Relaxed surfaces of TlRhS2 (R-3m)

Miller indices refer to the conventional cell with roughly a = 3.6 Å, c = 21.0 Å. A slab's termination, or an adsorbate's site, needn't be the most stable one. Unless it was free, the lattice is the bulk crystal's, which may come from another functional.

A (0001) slab (4 Rh, 8 S and 4 Tl atoms), relaxed in RPBE:
16
Lattice="3.7058 0 0 0 6.4187 0 0 0 28.9136" pbc="T T F"
Tl 0 0.059 7.543
S 1.853 5.381 9.649
S 0 2.092 9.67
Rh 0 4.265 10.791
Rh 1.853 1.063 10.868
S 1.853 3.225 11.948
S 0 6.38 11.993
Tl 1.853 5.355 14.421
Tl 0 2.134 14.492
S 1.853 1.108 16.921
S 0 4.263 16.965
Rh 0 0.007 18.046
Rh 1.853 3.224 18.122
S 1.853 5.397 19.244
S 0 2.107 19.264
Tl 1.853 1.011 21.37

A (0001) slab with C added as an adsorbate (1 C, 8 Rh, 16 S and 8 Tl atoms), relaxed in RPBE with the first 26 atoms held:
33
Lattice="3.7058 6.4187 0 -3.7058 6.4187 0 0 0 28.9136" pbc="T T F"
Tl 0 0.059 6.293
Tl 0 6.478 6.293
S 0 2.092 8.42
S -1.853 5.381 8.399
S 1.853 5.381 8.399
S 0 8.511 8.42
Rh 0 4.265 9.541
Rh 0 10.683 9.541
Rh -1.853 7.481 9.618
Rh 1.853 7.481 9.618
S -1.853 3.225 10.698
S 1.853 3.225 10.698
S 0 6.38 10.743
S 0 12.799 10.743
Tl 0 2.134 13.242
Tl -1.853 5.355 13.171
Tl 1.853 5.355 13.171
Tl 0 8.553 13.242
S 0 4.263 15.715
S -1.853 7.527 15.671
S 1.853 7.527 15.671
S 0 10.682 15.715
Rh 0 0.007 16.796
Rh 0 6.426 16.796
Rh -1.853 3.224 16.872
Rh 1.853 3.224 16.872
C 0 2.714 17.847
S -1.885 5.429 17.97
S 1.885 5.429 17.97
S 0 8.516 18.049
S 0 2.529 19.538
Tl -1.661 7.039 20.39
Tl 1.661 7.039 20.39

A (0001) slab (8 Rh, 16 S and 8 Tl atoms), relaxed in RPBE with the first 26 atoms held:
32
Lattice="3.7058 6.4187 0 -3.7058 6.4187 0 0 0 28.9136" pbc="T T F"
Tl 0 0.059 6.293
Tl 0 6.478 6.293
S 0 2.092 8.42
S -1.853 5.381 8.399
S 1.853 5.381 8.399
S 0 8.511 8.42
Rh 0 4.265 9.541
Rh 0 10.683 9.541
Rh -1.853 7.481 9.618
Rh 1.853 7.481 9.618
S -1.853 3.225 10.698
S 1.853 3.225 10.698
S 0 6.38 10.743
S 0 12.799 10.743
Tl 0 2.134 13.242
Tl -1.853 5.355 13.171
Tl 1.853 5.355 13.171
Tl 0 8.553 13.242
S 0 4.263 15.715
S -1.853 7.527 15.671
S 1.853 7.527 15.671
S 0 10.682 15.715
Rh 0 0.007 16.796
Rh 0 6.426 16.796
Rh -1.853 3.224 16.872
Rh 1.853 3.224 16.872
S 0 2.107 18.016
S -1.853 5.398 17.997
S 1.853 5.398 17.997
S 0 8.526 18.016
Tl -1.852 7.432 20.12
Tl 1.852 7.432 20.12

A (0001) slab with CH3 added as an adsorbate (1 C, 3 H, 8 Rh, 16 S and 8 Tl atoms), relaxed in RPBE with the first 26 atoms held:
36
Lattice="3.7058 6.4187 0 -3.7058 6.4187 0 0 0 28.9136" pbc="T T F"
Tl 0 0.059 6.293
Tl 0 6.478 6.293
S 0 2.092 8.42
S -1.853 5.381 8.399
S 1.853 5.381 8.399
S 0 8.511 8.42
Rh 0 4.265 9.541
Rh 0 10.683 9.541
Rh -1.853 7.481 9.618
Rh 1.853 7.481 9.618
S -1.853 3.225 10.698
S 1.853 3.225 10.698
S 0 6.38 10.743
S 0 12.799 10.743
Tl 0 2.134 13.242
Tl -1.853 5.355 13.171
Tl 1.853 5.355 13.171
Tl 0 8.553 13.242
S 0 4.263 15.715
S -1.853 7.527 15.671
S 1.853 7.527 15.671
S 0 10.682 15.715
Rh 0 0.007 16.796
Rh 0 6.426 16.796
Rh -1.853 3.224 16.872
Rh 1.853 3.224 16.872
S 0 2.136 17.882
S -1.893 5.361 18.018
S 1.893 5.361 18.017
S 0 8.592 18.045
C 0.001 2.087 19.714
Tl 0 6.416 20.031
H -0.874 1.524 20.059
H 0.919 1.598 20.06
H -0.041 3.113 20.097
Tl 0 10.703 20.149

A (0001) slab with CH3 added as an adsorbate (1 C, 3 H, 8 Rh, 16 S and 8 Tl atoms), relaxed in RPBE with the first 26 atoms held:
36
Lattice="3.7058 6.4187 0 -3.7058 6.4187 0 0 0 28.9136" pbc="T T F"
Tl 0 0.059 6.293
Tl 0 6.478 6.293
S 0 2.092 8.42
S -1.853 5.381 8.399
S 1.853 5.381 8.399
S 0 8.511 8.42
Rh 0 4.265 9.541
Rh 0 10.683 9.541
Rh -1.853 7.481 9.618
Rh 1.853 7.481 9.618
S -1.853 3.225 10.698
S 1.853 3.225 10.698
S 0 6.38 10.743
S 0 12.799 10.743
Tl 0 2.134 13.242
Tl -1.853 5.355 13.171
Tl 1.853 5.355 13.171
Tl 0 8.553 13.242
S 0 4.263 15.715
S -1.853 7.527 15.671
S 1.853 7.527 15.671
S 0 10.682 15.715
Rh 0 0.007 16.796
Rh 0 6.426 16.796
Rh -1.853 3.224 16.872
Rh 1.853 3.224 16.872
S 0.004 2.129 18.005
S -1.853 5.396 17.984
S 1.849 5.38 17.978
S -0.014 8.542 18.011
Tl -1.503 7.3 20.307
Tl 1.395 5.658 20.912
H 0.263 10.652 21.1
C -0.412 11.018 21.883
H -0.772 10.187 22.506
H 0.094 11.755 22.523

A (0001) slab with CH3 added as an adsorbate (1 C, 3 H, 8 Rh, 16 S and 8 Tl atoms), relaxed in RPBE with the first 26 atoms held:
36
Lattice="3.7058 6.4187 0 -3.7058 6.4187 0 0 0 28.9136" pbc="T T F"
Tl 0 0.059 6.293
Tl 0 6.478 6.293
S 0 2.092 8.42
S -1.853 5.381 8.399
S 1.853 5.381 8.399
S 0 8.511 8.42
Rh 0 4.265 9.541
Rh 0 10.683 9.541
Rh -1.853 7.481 9.618
Rh 1.853 7.481 9.618
S -1.853 3.225 10.698
S 1.853 3.225 10.698
S 0 6.38 10.743
S 0 12.799 10.743
Tl 0 2.134 13.242
Tl -1.853 5.355 13.171
Tl 1.853 5.355 13.171
Tl 0 8.553 13.242
S 0 4.263 15.715
S -1.853 7.527 15.671
S 1.853 7.527 15.671
S 0 10.682 15.715
Rh 0 0.007 16.796
Rh 0 6.426 16.796
Rh -1.853 3.224 16.872
Rh 1.853 3.224 16.872
S 1.853 5.375 17.857
S 0.04 2.103 18.041
S -1.853 5.43 18.013
S -0.04 8.522 18.041
C 1.854 5.426 19.689
Tl -1.852 3.236 20.022
H 1.861 6.471 20.021
H 0.953 4.922 20.06
H 2.748 4.911 20.059
Tl -1.852 7.507 20.192

A (0001) slab (8 Rh, 16 S and 8 Tl atoms), relaxed in RPBE with the first 26 atoms held:
32
Lattice="3.7058 6.4187 0 -3.7058 6.4187 0 0 0 28.9136" pbc="T T F"
Tl 0 0.059 6.293
Tl 0 6.478 6.293
S 0 2.092 8.42
S -1.853 5.381 8.399
S 1.853 5.381 8.399
S 0 8.511 8.42
Rh 0 4.265 9.541
Rh 0 10.683 9.541
Rh -1.853 7.481 9.618
Rh 1.853 7.481 9.618
S -1.853 3.225 10.698
S 1.853 3.225 10.698
S 0 6.38 10.743
S 0 12.799 10.743
Tl 0 2.134 13.242
Tl -1.853 5.355 13.171
Tl 1.853 5.355 13.171
Tl 0 8.553 13.242
S 0 4.263 15.715
S -1.853 7.527 15.671
S 1.853 7.527 15.671
S 0 10.682 15.715
Rh 0 0.007 16.796
Rh 0 6.426 16.796
Rh -1.853 3.224 16.872
Rh 1.853 3.224 16.872
S -0.001 2.144 18.005
S -1.854 5.369 17.989
S 1.854 5.37 17.99
S -0.001 8.563 18.006
Tl -0.009 0.097 20.086
Tl -0.005 6.526 20.098
